Relaxed surfaces of CaIr2Si2 (I4/mmm)

Miller indices refer to the conventional cell with roughly a = 4.1 Å, c = 10.1 Å. A slab's termination, or an adsorbate's site, needn't be the most stable one. Unless it was free, the lattice is the bulk crystal's, which may come from another functional.

A (001) slab (4 Ca, 8 Ir and 8 Si atoms), relaxed in r2SCAN:
20
Lattice="5.7797 0 0 0 5.7797 0 0 0 24.9998" pbc="T T F"
Ca 0 0 7.748
Si 2.89 0 8.799
Si 0 2.89 8.799
Ir 1.455 1.455 10.035
Ir 4.325 1.455 10.035
Ir 1.455 4.325 10.035
Ir 4.325 4.325 10.035
Si 0 0 11.227
Si 2.89 2.89 11.27
Ca 2.89 0 12.5
Ca 0 2.89 12.5
Si 0 0 13.73
Si 2.89 2.89 13.773
Ir 1.435 1.435 14.965
Ir 4.345 1.435 14.965
Ir 1.435 4.345 14.965
Ir 4.345 4.345 14.965
Si 2.89 0 16.201
Si 0 2.89 16.201
Ca 2.89 2.89 17.252

A (001) slab with CO added as an adsorbate (1 C, 8 Ca, 16 Ir, 1 O and 16 Si atoms), relaxed in r2SCAN with the first 22 atoms held:
42
Lattice="5.7797 5.7797 0 -5.7797 5.7797 0 0 0 24.9998" pbc="T T F"
Ca 0 0 6.498
Ca 0 5.78 6.498
Si 0 2.89 7.549
Si -2.89 5.78 7.549
Si 2.89 5.78 7.549
Si 0 8.67 7.549
Ir -1.455 1.455 8.785
Ir 1.455 1.455 8.785
Ir -4.325 4.325 8.785
Ir -1.455 4.325 8.785
Ir 1.455 4.325 8.785
Ir 4.325 4.325 8.785
Ir -1.455 7.235 8.785
Ir 1.455 7.235 8.785
Si 0 0 9.977
Si -2.89 2.89 10.02
Si 2.89 2.89 10.02
Si 0 5.78 9.977
Ca 0 2.89 11.25
Ca -2.89 5.78 11.25
Ca 2.89 5.78 11.25
Ca 0 8.67 11.25
Si -2.881 2.89 12.521
Si -0.001 5.788 12.477
Si -2.887 8.67 12.508
Si -0.001 11.552 12.477
Ir -1.437 4.347 13.72
Ir 1.45 4.351 13.695
Ir -4.33 7.208 13.695
Ir -1.438 7.223 13.71
Ir 1.437 7.223 13.716
Ir 4.343 7.212 13.721
Ir -1.438 10.116 13.71
Ir 1.437 10.116 13.716
Si 0.016 2.891 14.876
Si -2.888 5.778 14.933
Si 2.892 5.781 14.934
Si -0.006 8.669 14.928
Ca -2.673 2.889 16.156
Ca 2.621 2.889 16.184
C -0.141 2.884 16.844
O 0.804 2.879 17.645
